Relaxed structures from a DFT study of these cases:
- a single Cu adatom on β-Si3N4(10-10) with 4.5 NH2 and 4.5 NH per nm²
- a 2-atom Cu cluster on β-Si3N4(10-10) with 4.5 NH2 and 4.5 NH per nm²
- a 3-atom Cu cluster on β-Si3N4(10-10) with 4.5 NH2 and 4.5 NH per nm²
- a 4-atom Cu cluster on β-Si3N4(10-10) with 4.5 NH2 and 4.5 NH per nm²
- a 5-atom Cu cluster on β-Si3N4(10-10) with 4.5 NH2 and 4.5 NH per nm²
- a 6-atom Cu cluster on β-Si3N4(10-10) with 4.5 NH2 and 4.5 NH per nm²

They can include metastable forms and reference structures, such as a clean host or a free molecule. Learned potentials proposed many of the starting structures, and made any amorphous part.

A slab (Cu3H30N54Si36, net moment 1 μB), relaxed in rev-vdW-DF2 with the first 48 atoms held:
123
Lattice="11.5584 0 0 -1.5723 11.451 0 0 0 27.6" pbc="T T F"
H 10.956 0.417 2
H 8.768 2.326 2
H 6.58 4.234 2
H 4.391 6.142 2
H 2.203 8.051 2
H 0.014 9.96 2
H 4.838 0.961 3.159
H 2.649 2.87 3.159
H 0.461 4.778 3.159
H 9.831 6.686 3.159
H 7.642 8.595 3.159
H 5.454 10.504 3.159
Si 10.872 0.317 3.477
Si 8.683 2.225 3.477
Si 6.495 4.134 3.477
Si 4.306 6.042 3.477
Si 2.118 7.951 3.477
Si -0.071 9.859 3.477
N 5.232 0.477 3.956
N 9.247 0.663 3.975
N 3.044 2.386 3.956
N 7.058 2.571 3.975
N 0.855 4.294 3.956
N 4.87 4.48 3.975
N 10.225 6.203 3.956
N 2.681 6.388 3.975
N 8.037 8.111 3.956
N 0.493 8.297 3.975
N 5.848 10.02 3.956
N 9.863 10.205 3.975
N 0.355 1.511 4.179
N 9.725 3.42 4.179
N 7.536 5.328 4.179
N 5.348 7.237 4.179
N 3.159 9.145 4.179
N 0.971 11.054 4.179
Si 1.998 1.186 4.629
Si -0.19 3.095 4.629
Si 9.18 5.004 4.629
Si 6.991 6.912 4.629
Si 4.803 8.82 4.629
Si 2.614 10.729 4.629
Si 6.138 1.516 4.997
Si 3.95 3.425 4.997
Si 1.761 5.333 4.997
Si -0.427 7.242 4.997
Si 8.943 9.15 4.997
Si 6.754 11.059 4.997
N 7.256 0.593 5.939
N 5.057 2.506 5.945
N 2.879 4.42 5.958
N 0.694 6.339 5.974
N 10.074 8.239 5.973
N 7.871 10.138 5.958
N 2.107 1.293 6.361
N -0.087 3.189 6.377
N 9.279 5.081 6.378
N 7.107 6.995 6.376
N 4.924 8.901 6.354
N 2.729 10.826 6.355
Si 3.257 0.398 7.309
Si 1.057 2.293 7.335
Si 6.06 8.014 7.332
Si 3.882 9.927 7.299
Si 10.419 4.192 7.352
Si 8.241 6.096 7.351
Si 7.402 0.751 7.66
Si 5.209 2.657 7.666
Si 3.022 4.562 7.688
Si 0.837 6.493 7.717
Si 10.219 8.391 7.716
Si 8.005 10.293 7.69
N 6.869 2.353 8.06
N 9.043 0.436 8.155
N 4.67 4.239 8.167
N 2.483 6.142 8.178
N 9.65 9.974 8.17
N 4.159 1.465 8.303
N 1.977 3.359 8.329
N -0.209 5.271 8.315
N 9.174 7.172 8.312
N 0.311 8.083 8.274
N 6.967 9.086 8.315
N 4.792 10.997 8.27
N 2.998 8.896 8.379
N 0.773 10.836 8.385
N 0.178 1.286 8.463
N 9.541 3.187 8.503
N 7.361 5.09 8.504
N 5.174 7.003 8.451
Si 10.088 1.586 8.923
Si 7.872 3.473 8.905
Si 5.7 5.419 8.911
Si 3.523 7.332 8.879
Si 1.404 9.315 8.903
Si -0.853 11.142 8.88
H 2.269 2.944 9.213
H 4.341 1.158 9.275
H -0.141 5.034 9.303
H 9.13 7.027 9.32
H 6.736 9.114 9.311
H 4.777 10.849 9.291
N 9.886 1.363 10.626
N 7.523 3.056 10.626
N 5.546 5.175 10.63
N 3.249 7.235 10.6
N -0.917 10.825 10.598
N 1.634 9.566 10.661
H 9.25 0.639 10.975
Cu 6.293 1.382 10.97
H 4.787 4.585 10.967
H 3.136 6.297 10.979
H 9.712 10.602 10.953
Cu 3.086 10.997 11.013
H 8.396 2.827 11.119
H 7.037 3.855 11.065
H 1.99 8.693 11.081
H 0.731 9.823 11.084
H 1.067 0.095 11.195
H 3.914 7.761 11.177
H 10.636 1.562 11.281
H 5.69 5.968 11.252
Cu 5.353 10.634 11.611

A slab (Cu3H30N54Si36, net moment 1 μB), relaxed in PBEsol with the first 48 atoms held:
123
Lattice="11.5584 0 0 -1.5723 11.451 0 0 0 27.6" pbc="T T F"
H 10.956 0.417 2
H 8.768 2.326 2
H 6.58 4.234 2
H 4.391 6.142 2
H 2.203 8.051 2
H 0.014 9.96 2
H 4.838 0.961 3.159
H 2.649 2.87 3.159
H 0.461 4.778 3.159
H 9.831 6.686 3.159
H 7.642 8.595 3.159
H 5.454 10.504 3.159
Si 10.872 0.317 3.477
Si 8.683 2.225 3.477
Si 6.495 4.134 3.477
Si 4.306 6.042 3.477
Si 2.118 7.951 3.477
Si -0.071 9.859 3.477
N 5.232 0.477 3.956
N 9.247 0.663 3.975
N 3.044 2.386 3.956
N 7.058 2.571 3.975
N 0.855 4.294 3.956
N 4.87 4.48 3.975
N 10.225 6.203 3.956
N 2.681 6.388 3.975
N 8.037 8.111 3.956
N 0.493 8.297 3.975
N 5.848 10.02 3.956
N 9.863 10.205 3.975
N 0.355 1.511 4.179
N 9.725 3.42 4.179
N 7.536 5.328 4.179
N 5.348 7.237 4.179
N 3.159 9.145 4.179
N 0.971 11.054 4.179
Si 1.998 1.186 4.629
Si -0.19 3.095 4.629
Si 9.18 5.004 4.629
Si 6.991 6.912 4.629
Si 4.803 8.82 4.629
Si 2.614 10.729 4.629
Si 6.138 1.516 4.997
Si 3.95 3.425 4.997
Si 1.761 5.333 4.997
Si -0.427 7.242 4.997
Si 8.943 9.15 4.997
Si 6.754 11.059 4.997
N 7.256 0.603 5.948
N 5.071 2.511 5.941
N 2.876 4.411 5.942
N 0.687 6.324 5.955
N 10.066 8.242 5.957
N 7.873 10.147 5.955
N 2.132 1.29 6.368
N -0.084 3.171 6.358
N 9.299 5.091 6.365
N 7.115 7 6.367
N 4.938 8.908 6.366
N 2.75 10.832 6.373
Si 3.24 0.368 7.323
Si 1.049 2.274 7.32
Si 10.428 4.179 7.323
Si 8.24 6.088 7.33
Si 6.054 7.989 7.335
Si 3.868 9.89 7.319
Si 7.409 0.755 7.668
Si 5.226 2.67 7.66
Si 3.008 4.551 7.667
Si 0.828 6.455 7.688
Si 10.205 8.371 7.693
Si 8.008 10.28 7.687
N 6.856 2.334 8.134
N 4.653 4.228 8.112
N 2.47 6.124 8.147
N 9.028 0.411 8.158
N 0.287 8.033 8.182
N 9.646 9.951 8.176
N 1.991 3.325 8.282
N -0.22 5.247 8.319
N 9.146 7.169 8.326
N 6.947 9.081 8.331
N 4.759 11.004 8.323
N 0.156 1.247 8.4
N 4.274 1.368 8.367
N 9.541 3.157 8.412
N 7.347 5.072 8.428
N 5.165 6.97 8.439
N 2.982 8.871 8.405
N 0.767 10.778 8.375
H 5.018 0.666 8.664
Si 10.087 1.58 8.891
Si 7.912 3.49 8.899
Si 5.699 5.376 8.89
Si 3.51 7.289 8.895
Si 1.339 9.223 8.894
Si -0.85 11.139 8.883
H 0.021 4.89 9.247
H 9.48 6.732 9.187
H 7.313 8.628 9.171
H 5.139 10.547 9.156
H 1.921 3.241 9.319
Cu 3.525 1.882 10.077
N 10.025 1.314 10.599
N 7.848 3.198 10.603
N 5.526 4.994 10.561
N 3.209 7.114 10.584
N 1.145 9.204 10.612
N -0.952 11.031 10.653
H 4.622 4.583 10.851
H 2.957 6.171 10.92
H 9.628 11.208 10.948
H 9.099 1.571 10.971
H 6.927 3.48 10.97
H 1.604 8.371 11.011
H 1.555 10.045 11.048
H -0.563 10.122 10.971
H 10.742 1.841 11.116
H 8.564 3.707 11.128
Cu 1.782 1.03 11.232
H 3.845 7.56 11.247
H 5.873 5.636 11.273
Cu 2.445 3.273 11.584

A slab (Cu3H30N54Si36, net moment 1 μB), relaxed in rev-vdW-DF2 with the first 48 atoms held:
123
Lattice="11.5584 0 0 -1.5723 11.451 0 0 0 27.6" pbc="T T F"
H 10.956 0.417 2
H 8.768 2.326 2
H 6.58 4.234 2
H 4.391 6.142 2
H 2.203 8.051 2
H 0.014 9.96 2
H 4.838 0.961 3.159
H 2.649 2.87 3.159
H 0.461 4.778 3.159
H 9.831 6.686 3.159
H 7.642 8.595 3.159
H 5.454 10.504 3.159
Si 10.872 0.317 3.477
Si 8.683 2.225 3.477
Si 6.495 4.134 3.477
Si 4.306 6.042 3.477
Si 2.118 7.951 3.477
Si -0.071 9.859 3.477
N 5.232 0.477 3.956
N 9.247 0.663 3.975
N 3.044 2.386 3.956
N 7.058 2.571 3.975
N 0.855 4.294 3.956
N 4.87 4.48 3.975
N 10.225 6.203 3.956
N 2.681 6.388 3.975
N 8.037 8.111 3.956
N 0.493 8.297 3.975
N 5.848 10.02 3.956
N 9.863 10.205 3.975
N 0.355 1.511 4.179
N 9.725 3.42 4.179
N 7.536 5.328 4.179
N 5.348 7.237 4.179
N 3.159 9.145 4.179
N 0.971 11.054 4.179
Si 1.998 1.186 4.629
Si -0.19 3.095 4.629
Si 9.18 5.004 4.629
Si 6.991 6.912 4.629
Si 4.803 8.82 4.629
Si 2.614 10.729 4.629
Si 6.138 1.516 4.997
Si 3.95 3.425 4.997
Si 1.761 5.333 4.997
Si -0.427 7.242 4.997
Si 8.943 9.15 4.997
Si 6.754 11.059 4.997
N 5.069 2.51 5.945
N 2.874 4.409 5.943
N 7.253 0.6 5.953
N 0.684 6.32 5.957
N 10.063 8.238 5.962
N 7.871 10.145 5.959
N 2.125 1.291 6.374
N -0.093 3.17 6.362
N 9.288 5.088 6.369
N 7.105 6.997 6.371
N 4.927 8.906 6.369
N 2.742 10.831 6.38
Si 3.235 0.373 7.335
Si 1.045 2.279 7.33
Si 10.422 4.182 7.331
Si 8.234 6.09 7.339
Si 6.048 7.992 7.342
Si 3.864 9.894 7.33
Si 7.41 0.76 7.678
Si 5.228 2.681 7.665
Si 3.01 4.56 7.667
Si 0.829 6.462 7.692
Si 10.207 8.378 7.7
Si 8.011 10.288 7.694
N 6.858 2.345 8.142
N 4.658 4.244 8.114
N 2.475 6.135 8.144
N 9.033 0.423 8.163
N 0.293 8.044 8.183
N 9.652 9.963 8.18
N 1.995 3.332 8.285
N -0.215 5.25 8.316
N 9.145 7.176 8.321
N 6.943 9.092 8.326
N 4.76 11.007 8.329
N 0.159 1.26 8.429
N 4.257 1.392 8.38
N 9.54 3.171 8.439
N 2.984 8.884 8.435
N 0.771 10.791 8.407
N 7.348 5.086 8.458
N 5.166 6.987 8.465
H 4.978 0.701 8.709
Si 10.086 1.59 8.912
Si 7.909 3.501 8.924
Si 5.696 5.388 8.911
Si 3.507 7.295 8.915
Si 1.337 9.229 8.917
Si -0.851 11.147 8.906
H 7.197 8.719 9.241
H 5.085 10.585 9.201
H 1.86 3.306 9.311
H -0.082 4.975 9.292
H 9.357 6.83 9.257
Cu 3.536 1.897 10.163
N 10.005 1.305 10.619
N 7.832 3.198 10.628
N 5.513 5.009 10.582
N 3.19 7.084 10.597
N 1.125 9.185 10.636
N -0.964 11.021 10.679
H 4.608 4.631 10.888
H 2.901 6.15 10.917
H 9.071 1.513 10.991
H 6.911 3.446 11.007
H 1.525 8.329 11.039
H -0.591 10.108 10.992
H 9.618 11.182 10.975
H 1.55 9.997 11.104
H 10.693 1.84 11.162
H 8.544 3.687 11.176
Cu 1.784 1.023 11.34
H 5.892 5.633 11.294
H 3.799 7.521 11.288
Cu 2.337 3.336 11.609

A slab (Cu4H30N54Si36), relaxed in r2SCAN+rVV10 with the first 48 atoms held:
124
Lattice="11.5584 0 0 -1.5723 11.451 0 0 0 27.6" pbc="T T F"
H 10.956 0.417 2
H 8.768 2.326 2
H 6.58 4.234 2
H 4.391 6.142 2
H 2.203 8.051 2
H 0.014 9.96 2
H 4.838 0.961 3.159
H 2.649 2.87 3.159
H 0.461 4.778 3.159
H 9.831 6.686 3.159
H 7.642 8.595 3.159
H 5.454 10.504 3.159
Si 10.872 0.317 3.477
Si 8.683 2.225 3.477
Si 6.495 4.134 3.477
Si 4.306 6.042 3.477
Si 2.118 7.951 3.477
Si -0.071 9.859 3.477
N 5.232 0.477 3.956
N 9.247 0.663 3.975
N 3.044 2.386 3.956
N 7.058 2.571 3.975
N 0.855 4.294 3.956
N 4.87 4.48 3.975
N 10.225 6.203 3.956
N 2.681 6.388 3.975
N 8.037 8.111 3.956
N 0.493 8.297 3.975
N 5.848 10.02 3.956
N 9.863 10.205 3.975
N 0.355 1.511 4.179
N 9.725 3.42 4.179
N 7.536 5.328 4.179
N 5.348 7.237 4.179
N 3.159 9.145 4.179
N 0.971 11.054 4.179
Si 1.998 1.186 4.629
Si -0.19 3.095 4.629
Si 9.18 5.004 4.629
Si 6.991 6.912 4.629
Si 4.803 8.82 4.629
Si 2.614 10.729 4.629
Si 6.138 1.516 4.997
Si 3.95 3.425 4.997
Si 1.761 5.333 4.997
Si -0.427 7.242 4.997
Si 8.943 9.15 4.997
Si 6.754 11.059 4.997
N 7.245 0.597 5.938
N 10.06 8.23 5.947
N 7.873 10.138 5.928
N 5.068 2.512 5.95
N 2.883 4.429 5.965
N 0.703 6.327 5.964
N 7.109 6.99 6.343
N 4.913 8.916 6.347
N 2.096 1.278 6.369
N -0.094 3.171 6.369
N 9.289 5.077 6.363
N 2.722 10.835 6.353
Si 3.234 0.373 7.318
Si 1.039 2.275 7.336
Si 10.418 4.177 7.332
Si 8.238 6.092 7.31
Si 6.06 8.005 7.277
Si 3.86 9.929 7.292
Si 8.008 10.276 7.644
Si 7.383 0.735 7.654
Si 5.197 2.642 7.675
Si 3.014 4.572 7.7
Si 0.834 6.467 7.7
Si 10.18 8.365 7.675
N 9.036 0.42 8.051
N 9.643 9.957 8.14
N 6.839 2.311 8.164
N 4.654 4.216 8.166
N 0.262 8.043 8.15
N 6.969 9.073 8.237
N 4.157 1.436 8.299
N 1.969 3.353 8.287
N -0.21 5.25 8.289
N 2.484 6.159 8.255
N 5.167 6.968 8.331
N 9.144 7.16 8.279
N 2.941 8.909 8.343
N 4.766 10.991 8.285
N 7.341 5.07 8.394
N 0.775 10.807 8.419
N 0.152 1.261 8.464
N 9.53 3.161 8.457
Si 5.701 5.411 8.837
Si 1.315 9.215 8.84
Si 10.045 1.552 8.864
Si 7.878 3.499 8.872
Si 3.578 7.393 8.854
Si -0.872 11.114 8.882
H 4.422 1.045 9.193
H 6.994 8.896 9.243
H 4.993 10.648 9.223
H 1.957 3.188 9.283
H -0.344 5.191 9.289
H 8.99 7.135 9.288
N 1.24 8.902 10.546
N 9.7 1.148 10.575
N 7.766 3.295 10.59
N 5.455 5.335 10.553
N 3.831 7.67 10.596
N -1.078 10.923 10.584
H 5.29 4.418 10.938
H 0.34 8.581 10.887
Cu 5.328 9.037 10.897
H 10.009 10.088 10.919
Cu 6.966 10.904 10.858
H 9.231 1.938 11.025
H 6.959 2.815 10.958
H 4.19 6.813 11.025
H 2.944 7.94 11.026
H 10.562 0.89 11.058
H 6.155 5.814 11.114
H 7.975 4.106 11.161
H 1.584 9.623 11.167
H -0.324 11.173 11.205
Cu 7.556 8.744 11.496
Cu 9.23 7.24 11.698

A slab (Cu4H30N54Si36), relaxed in r2SCAN+rVV10 with the first 48 atoms held:
124
Lattice="11.5584 0 0 -1.5723 11.451 0 0 0 27.6" pbc="T T F"
H 10.956 0.417 2
H 8.768 2.326 2
H 6.58 4.234 2
H 4.391 6.142 2
H 2.203 8.051 2
H 0.014 9.96 2
H 4.838 0.961 3.159
H 2.649 2.87 3.159
H 0.461 4.778 3.159
H 9.831 6.686 3.159
H 7.642 8.595 3.159
H 5.454 10.504 3.159
Si 10.872 0.317 3.477
Si 8.683 2.225 3.477
Si 6.495 4.134 3.477
Si 4.306 6.042 3.477
Si 2.118 7.951 3.477
Si -0.071 9.859 3.477
N 5.232 0.477 3.956
N 9.247 0.663 3.975
N 3.044 2.386 3.956
N 7.058 2.571 3.975
N 0.855 4.294 3.956
N 4.87 4.48 3.975
N 10.225 6.203 3.956
N 2.681 6.388 3.975
N 8.037 8.111 3.956
N 0.493 8.297 3.975
N 5.848 10.02 3.956
N 9.863 10.205 3.975
N 0.355 1.511 4.179
N 9.725 3.42 4.179
N 7.536 5.328 4.179
N 5.348 7.237 4.179
N 3.159 9.145 4.179
N 0.971 11.054 4.179
Si 1.998 1.186 4.629
Si -0.19 3.095 4.629
Si 9.18 5.004 4.629
Si 6.991 6.912 4.629
Si 4.803 8.82 4.629
Si 2.614 10.729 4.629
Si 6.138 1.516 4.997
Si 3.95 3.425 4.997
Si 1.761 5.333 4.997
Si -0.427 7.242 4.997
Si 8.943 9.15 4.997
Si 6.754 11.059 4.997
N 7.252 0.599 5.939
N 5.07 2.509 5.944
N 10.056 8.234 5.949
N 7.866 10.14 5.941
N 2.877 4.414 5.954
N 0.685 6.325 5.951
N 2.091 1.258 6.352
N -0.085 3.168 6.357
N 9.295 5.08 6.361
N 7.114 6.995 6.359
N 4.932 8.916 6.361
N 2.746 10.839 6.362
Si 3.217 0.35 7.308
Si 1.037 2.252 7.316
Si 10.419 4.161 7.314
Si 8.234 6.075 7.313
Si 6.04 7.974 7.307
Si 3.83 9.88 7.301
Si 7.386 0.742 7.655
Si 5.181 2.641 7.67
Si 2.986 4.535 7.69
Si 0.807 6.456 7.684
Si 10.182 8.365 7.679
Si 8.004 10.274 7.66
N 9.007 0.393 8.124
N 6.835 2.315 8.112
N 9.62 9.94 8.148
N 4.63 4.203 8.177
N 2.439 6.115 8.161
N 0.25 8.031 8.168
N 4.165 1.402 8.276
N 1.954 3.316 8.291
N -0.248 5.245 8.303
N 9.119 7.163 8.308
N 2.943 8.844 8.346
N 6.933 9.073 8.308
N 4.824 10.902 8.342
N 0.145 1.226 8.395
N 9.525 3.124 8.39
N 7.333 5.044 8.384
N 5.149 6.951 8.375
N 0.756 10.768 8.365
H 5.52 10.242 8.732
Si 7.898 3.476 8.838
Si 10.075 1.541 8.861
Si 5.694 5.378 8.863
Si 3.511 7.28 8.867
Si 1.328 9.201 8.873
Si -0.865 11.099 8.876
H 7.313 8.621 9.131
H 3.811 1.559 9.226
H 0.013 4.877 9.209
H 9.446 6.745 9.17
H 2.025 3.082 9.286
Cu 5.588 0.165 9.996
N 9.946 1.264 10.543
N 7.804 3.325 10.61
N 5.681 5.164 10.578
N 3.469 7.042 10.563
N 1.329 8.974 10.577
N -0.91 10.79 10.566
H 9.077 0.99 10.981
H 8.72 3.231 11.036
H 7.286 4.129 10.979
H 4.768 4.938 10.958
H 2.565 7.274 10.965
H 0.44 9.25 10.985
H 2.06 9.503 11.047
H 9.72 10.868 10.961
Cu 6.488 1.936 11.107
H 6.024 5.963 11.099
H 4.179 7.532 11.092
H -0.288 11.402 11.102
H 10.637 1.603 11.198
Cu 4.272 1.326 11.513
Cu 2.195 2.268 11.591

A slab (Cu4H30N54Si36), relaxed in r2SCAN+rVV10 with the first 48 atoms held:
124
Lattice="11.5584 0 0 -1.5723 11.451 0 0 0 27.6" pbc="T T F"
H 10.956 0.417 2
H 8.768 2.326 2
H 6.58 4.234 2
H 4.391 6.142 2
H 2.203 8.051 2
H 0.014 9.96 2
H 4.838 0.961 3.159
H 2.649 2.87 3.159
H 0.461 4.778 3.159
H 9.831 6.686 3.159
H 7.642 8.595 3.159
H 5.454 10.504 3.159
Si 10.872 0.317 3.477
Si 8.683 2.225 3.477
Si 6.495 4.134 3.477
Si 4.306 6.042 3.477
Si 2.118 7.951 3.477
Si -0.071 9.859 3.477
N 5.232 0.477 3.956
N 9.247 0.663 3.975
N 3.044 2.386 3.956
N 7.058 2.571 3.975
N 0.855 4.294 3.956
N 4.87 4.48 3.975
N 10.225 6.203 3.956
N 2.681 6.388 3.975
N 8.037 8.111 3.956
N 0.493 8.297 3.975
N 5.848 10.02 3.956
N 9.863 10.205 3.975
N 0.355 1.511 4.179
N 9.725 3.42 4.179
N 7.536 5.328 4.179
N 5.348 7.237 4.179
N 3.159 9.145 4.179
N 0.971 11.054 4.179
Si 1.998 1.186 4.629
Si -0.19 3.095 4.629
Si 9.18 5.004 4.629
Si 6.991 6.912 4.629
Si 4.803 8.82 4.629
Si 2.614 10.729 4.629
Si 6.138 1.516 4.997
Si 3.95 3.425 4.997
Si 1.761 5.333 4.997
Si -0.427 7.242 4.997
Si 8.943 9.15 4.997
Si 6.754 11.059 4.997
N 7.252 0.598 5.949
N 0.69 6.32 5.948
N 10.06 8.226 5.931
N 7.866 10.139 5.931
N 5.071 2.522 5.964
N 2.892 4.423 5.963
N 9.299 5.087 6.346
N 7.107 7.014 6.345
N 4.899 8.922 6.347
N 2.099 1.268 6.367
N -0.074 3.182 6.366
N 2.714 10.824 6.366
Si 3.232 0.371 7.33
Si 1.053 2.275 7.33
Si 10.427 4.189 7.313
Si 8.249 6.104 7.282
Si 6.048 8.024 7.282
Si 3.853 9.92 7.314
Si 10.192 8.37 7.647
Si 8.001 10.281 7.646
Si 7.388 0.731 7.674
Si 5.206 2.663 7.7
Si 3.027 4.566 7.699
Si 0.816 6.466 7.672
N 9.036 0.407 8.138
N 0.271 8.053 8.136
N 9.654 9.964 8.055
N 6.848 2.308 8.159
N 4.675 4.253 8.25
N 2.454 6.144 8.155
N 9.16 7.165 8.25
N 6.957 9.087 8.248
N 4.158 1.448 8.29
N 1.984 3.348 8.286
N 7.355 5.063 8.332
N -0.222 5.26 8.286
N 5.133 7.003 8.334
N 4.772 10.981 8.296
N 0.16 1.257 8.447
N 9.536 3.171 8.408
N 2.96 8.904 8.41
N 0.768 10.804 8.447
Si 7.887 3.505 8.835
Si 3.515 7.319 8.836
Si -0.893 11.103 8.849
Si 10.061 1.589 8.868
Si 5.766 5.488 8.851
Si 1.321 9.21 8.869
H 4.967 10.65 9.234
H 4.232 1.209 9.268
H 1.96 3.19 9.283
H -0.469 5.303 9.267
H 9.152 7.017 9.262
H 6.878 9 9.265
N 3.487 7.041 10.549
N 9.89 1.368 10.569
N 7.629 3.433 10.55
N 6.002 5.745 10.597
N 1.139 9 10.569
N -1.212 10.725 10.576
H 9.287 0.637 10.928
H 7.612 2.501 10.939
H 2.566 6.908 10.942
H 0.472 8.329 10.932
Cu 9.006 9.175 10.923
H 11.504 0.089 11.03
H 6.372 4.888 11.014
H 5.107 5.987 11.025
Cu 7.333 7.26 10.962
H -0.344 10.453 11.037
H 8.266 4.005 11.098
H 3.983 7.738 11.098
H 10.002 2.129 11.218
H 1.888 9.19 11.213
Cu 9.589 6.987 11.538
Cu 6.758 9.46 11.531

A slab (Cu4H30N54Si36), relaxed in r2SCAN+rVV10 with the first 48 atoms held:
124
Lattice="11.5584 0 0 -1.5723 11.451 0 0 0 27.6" pbc="T T F"
H 10.956 0.417 2
H 8.768 2.326 2
H 6.58 4.234 2
H 4.391 6.142 2
H 2.203 8.051 2
H 0.014 9.96 2
H 4.838 0.961 3.159
H 2.649 2.87 3.159
H 0.461 4.778 3.159
H 9.831 6.686 3.159
H 7.642 8.595 3.159
H 5.454 10.504 3.159
Si 10.872 0.317 3.477
Si 8.683 2.225 3.477
Si 6.495 4.134 3.477
Si 4.306 6.042 3.477
Si 2.118 7.951 3.477
Si -0.071 9.859 3.477
N 5.232 0.477 3.956
N 9.247 0.663 3.975
N 3.044 2.386 3.956
N 7.058 2.571 3.975
N 0.855 4.294 3.956
N 4.87 4.48 3.975
N 10.225 6.203 3.956
N 2.681 6.388 3.975
N 8.037 8.111 3.956
N 0.493 8.297 3.975
N 5.848 10.02 3.956
N 9.863 10.205 3.975
N 0.355 1.511 4.179
N 9.725 3.42 4.179
N 7.536 5.328 4.179
N 5.348 7.237 4.179
N 3.159 9.145 4.179
N 0.971 11.054 4.179
Si 1.998 1.186 4.629
Si -0.19 3.095 4.629
Si 9.18 5.004 4.629
Si 6.991 6.912 4.629
Si 4.803 8.82 4.629
Si 2.614 10.729 4.629
Si 6.138 1.516 4.997
Si 3.95 3.425 4.997
Si 1.761 5.333 4.997
Si -0.427 7.242 4.997
Si 8.943 9.15 4.997
Si 6.754 11.059 4.997
N 7.256 0.595 5.948
N 5.066 2.501 5.931
N 2.873 4.414 5.931
N 0.687 6.324 5.949
N 10.065 8.247 5.964
N 7.886 10.148 5.964
N 2.112 1.29 6.345
N -0.097 3.198 6.347
N 2.731 10.813 6.346
N 9.277 5.101 6.366
N 7.088 6.995 6.367
N 4.915 8.908 6.365
Si 3.254 0.38 7.282
Si 1.052 2.3 7.282
Si 10.416 4.196 7.314
Si 8.224 6.099 7.33
Si 6.043 8.003 7.329
Si 3.86 9.917 7.313
Si 5.198 2.645 7.645
Si 3.006 4.557 7.646
Si 7.38 0.742 7.673
Si 0.822 6.457 7.673
Si 10.198 8.391 7.7
Si 8.019 10.294 7.7
N 6.835 2.329 8.131
N 4.66 4.24 8.056
N 2.469 6.135 8.139
N 9.019 0.421 8.159
N 4.166 1.441 8.249
N 1.963 3.363 8.248
N 0.282 8.035 8.158
N 0.138 1.28 8.333
N -0.222 5.257 8.293
N 9.147 7.178 8.287
N 6.971 9.078 8.285
N 9.668 9.98 8.251
N 0.788 10.79 8.332
N 4.77 10.987 8.288
N 9.523 3.182 8.411
N 5.15 6.985 8.447
N 2.968 8.899 8.408
N 7.333 5.082 8.451
Si 10.079 1.597 8.84
Si 5.672 5.38 8.848
Si 1.32 9.233 8.835
Si 7.883 3.484 8.87
Si 3.494 7.318 8.867
Si -0.8 11.216 8.852
H -0.057 4.949 9.244
H 4.151 1.299 9.262
H 1.87 3.287 9.265
H 9.144 7.002 9.28
H 6.876 8.981 9.285
H 4.504 11.048 9.263
N 1.06 9.158 10.55
N 1.008 0.025 10.598
N 10.062 1.328 10.555
N 7.7 3.238 10.559
N 5.346 5.01 10.576
N 3.332 7.098 10.571
H 9.134 1.253 10.948
H 6.967 2.646 10.93
Cu 4.017 3.452 10.922
H 2.703 6.388 10.926
H 1.025 8.227 10.939
H 0.113 0.266 11.025
Cu 2.338 1.539 10.96
H 4.902 5.823 11.009
H -0.194 10.62 11.015
H 10.578 2.027 11.084
H 6.21 4.774 11.06
H 1.697 9.724 11.103
H 8.388 3.502 11.245
H 3.426 7.874 11.207
Cu 4.588 1.269 11.548
Cu 1.775 3.735 11.543
